Relaxed point defects in HgZn2O3 (Fdd2)

Each is one defect in a periodic cell, named by the atoms that it adds and removes. Nearby atoms may have rearranged, and its site needn't be the most stable one. Unless it was free, the lattice is the bulk crystal's, which may come from another functional.

Zn in place of one O atom (Hg16O47Zn33, charge +4), loosely relaxed in r2SCAN:
96
Lattice="0 -10.2177 4.662 -6.7689 0 9.3239 -6.7689 0 -9.3239" pbc="T T T"
O -6.62 -1.568 -8.209
O -5.065 -0.267 -5.671
Zn -6.894 -3.483 -4.79
Zn -6.769 -10.195 -4.662
Hg -6.674 -6.736 -4.606
O -7.067 -1.684 -3.732
O -6.964 -8.656 -3.485
O -10.004 -1.508 -3.527
O -6.807 -4.797 -3.354
Hg -5.061 -1.734 -3.404
Zn -8.511 -5.126 -2.402
Hg -5.039 -8.576 -2.311
Zn -8.483 -8.357 -2.315
Zn -5.127 -5.042 -2.337
Zn -8.477 -1.691 -2.337
O -8.686 -3.377 -1.321
O -8.269 -6.721 -1.233
O -5.288 -6.614 -1.192
O -8.558 -9.915 -1.091
O -5.038 -3.507 -1.035
O -8.472 -0.255 -1.013
O -1.695 -0.287 -1.007
Zn -5.092 -1.69 -0.734
Zn -6.859 -10.145 -0.135
Zn -6.752 -6.966 0.025
Hg -3.387 -6.818 0.016
Hg -10.183 -6.618 -0.03
Hg -7.131 -3.952 -0.027
Zn -10.222 -3.313 0.002
Zn -3.309 -3.536 0.058
O -3.833 -1.705 0.887
O -10.34 -1.632 1.033
O -10.386 -8.598 1.092
O -6.604 -8.623 1.076
O -3.532 -8.736 1.186
O -3.384 -4.947 1.33
O -10.133 -4.782 1.322
O -6.723 -5.475 1.387
Zn -5.075 -8.559 2.324
Hg -8.53 -8.492 2.266
Zn -11.882 -8.406 2.332
Zn -8.477 -5.172 2.323
Zn -1.706 -5.171 2.325
Zn -11.857 -5.099 2.295
Zn -11.864 -1.74 2.314
Hg -1.599 -8.582 2.416
Zn -5.019 -5.18 2.382
Hg -8.614 -1.585 2.417
Hg -1.657 -1.58 2.417
Zn -4.758 -1.886 2.556
O -8.155 -3.498 3.324
O -4.907 -6.904 3.369
O -11.644 -6.744 3.374
O -5.232 -3.504 3.408
O -1.673 -3.53 3.385
O -12.044 -3.412 3.384
O -8.625 -6.66 3.548
O -1.851 -6.672 3.539
O -11.869 -9.879 3.647
O -5.091 -0.325 3.594
O -5.139 -10.068 3.713
Zn -6.931 -9.761 4.436
Hg -10.052 -3.772 4.461
Zn -10.188 -10.168 4.645
Zn -10.187 -6.891 4.701
Zn -3.418 -6.889 4.659
Hg -6.667 -6.57 4.703
Zn -6.733 -3.3 4.682
Zn -6.754 -0.003 4.661
Zn -3.248 -10.13 4.753
Hg -3.417 -3.5 4.903
O -9.827 -1.617 5.639
O -9.964 -8.542 5.731
O -6.964 -1.652 5.712
O -6.904 -8.564 5.846
O -3.219 -8.511 5.756
O -10.221 -5.352 5.993
O -3.456 -5.424 5.987
O -6.834 -4.774 5.982
Zn -8.463 -8.373 6.983
Zn -8.506 -5.103 7.003
Zn -5.153 -5.094 6.99
Zn -8.434 -1.773 7.029
Hg -5.024 -8.603 7.11
Hg -5.158 -1.536 7.084
O -8.691 -3.432 8.048
O -8.311 -6.752 8.061
O -5.315 -6.652 8.13
O -4.933 -3.517 8.105
O -8.392 -9.943 8.199
Zn -10.054 -10.132 9.22
Zn -3.435 -10.172 9.314
Zn -6.817 -6.878 9.345
Hg -6.822 -3.549 9.371
O -6.596 -8.558 10.354
O -6.789 -5.394 10.648

Zn in place of one O atom (Hg16O47Zn33, charge +3, atomic moments summing to 0.8 μB), loosely relaxed in r2SCAN:
96
Lattice="0 -10.2177 4.662 -6.7689 0 9.3239 -6.7689 0 -9.3239" pbc="T T T"
O -6.568 -1.574 -8.199
O -5.081 -0.278 -5.66
Zn -6.918 -3.457 -4.779
Hg -6.704 -6.72 -4.57
O -7.094 -1.659 -3.722
O -6.966 -8.67 -3.49
O -10 -1.55 -3.519
O -6.818 -4.787 -3.357
Hg -5.092 -1.72 -3.387
Hg -5.039 -8.592 -2.295
Zn -8.49 -8.366 -2.323
Zn -8.487 -5.078 -2.299
Zn -5.138 -5.018 -2.332
Zn -8.496 -1.767 -2.297
O -8.303 -6.745 -1.25
O -5.291 -6.618 -1.226
O -8.64 -3.411 -1.233
O -8.57 -9.931 -1.099
O -8.498 -0.231 -1.062
O -5.008 -3.504 -1.041
O -1.691 -0.295 -0.996
Zn -5.059 -1.672 -0.73
Zn -6.872 -10.098 -0.121
Zn -6.781 -6.834 0.004
Hg -3.413 -6.844 0.007
Hg -10.172 -6.62 0.022
Zn -10.173 -3.308 0.049
Zn -3.3 -3.56 0.061
Hg -6.96 -3.349 0.325
O -3.797 -1.705 0.893
O -6.61 -8.543 1.042
O -3.54 -8.789 1.137
O -10.404 -8.632 1.082
O -10.26 -1.633 1.09
O -6.793 -5.374 1.31
O -3.418 -4.976 1.328
O -10.18 -4.801 1.357
Hg -8.112 -1.526 2.043
Zn -5.081 -8.557 2.296
Hg -8.527 -8.49 2.26
Zn -11.903 -8.432 2.323
Zn -5.1 -5.213 2.332
Zn -1.735 -5.191 2.32
Zn -11.904 -5.117 2.322
Zn -8.476 -5.137 2.314
Zn -11.785 -1.753 2.321
Hg -1.635 -8.598 2.396
Hg -1.64 -1.584 2.386
Zn -4.867 -1.906 2.492
O -8.192 -3.454 3.333
O -4.912 -6.906 3.362
O -11.681 -6.775 3.38
O -5.262 -3.532 3.395
O -1.678 -3.541 3.369
O -12.079 -3.419 3.389
O -1.863 -6.698 3.531
O -8.646 -6.644 3.532
O -11.864 -9.904 3.643
O -5.096 -0.354 3.588
O -5.139 -10.046 3.706
Hg -10.057 -3.704 4.398
Zn -6.945 -9.848 4.476
Zn -13.527 -10.209 4.663
Zn -10.192 -10.198 4.671
Zn -10.206 -6.862 4.701
Zn -3.426 -6.864 4.672
Hg -6.696 -6.618 4.7
Zn -6.778 -3.321 4.678
Zn -6.775 -0.042 4.653
Zn -3.435 -0.002 4.656
Zn -3.246 -10.111 4.751
Hg -3.45 -3.528 4.848
O -9.971 -8.531 5.719
O -6.963 -1.676 5.736
O -9.857 -1.618 5.696
O -3.24 -8.501 5.757
O -6.906 -8.597 5.85
O -3.429 -5.409 6.012
O -10.235 -5.304 5.966
O -6.82 -4.798 5.986
Zn -8.473 -8.415 6.994
Zn -8.523 -5.111 6.983
Zn -5.134 -5.094 7.005
Zn -8.44 -1.789 7.047
Hg -5.027 -8.607 7.143
Hg -5.145 -1.574 7.089
O -8.324 -6.771 8.045
O -8.385 -10.047 8.137
O -5.308 -6.658 8.14
O -8.666 -3.454 8.067
O -4.898 -3.532 8.144
Zn -10.022 -10.213 9.168
Zn -6.826 -6.894 9.333
Hg -6.791 -3.555 9.389
O -6.619 -8.585 10.338
O -6.821 -5.418 10.643
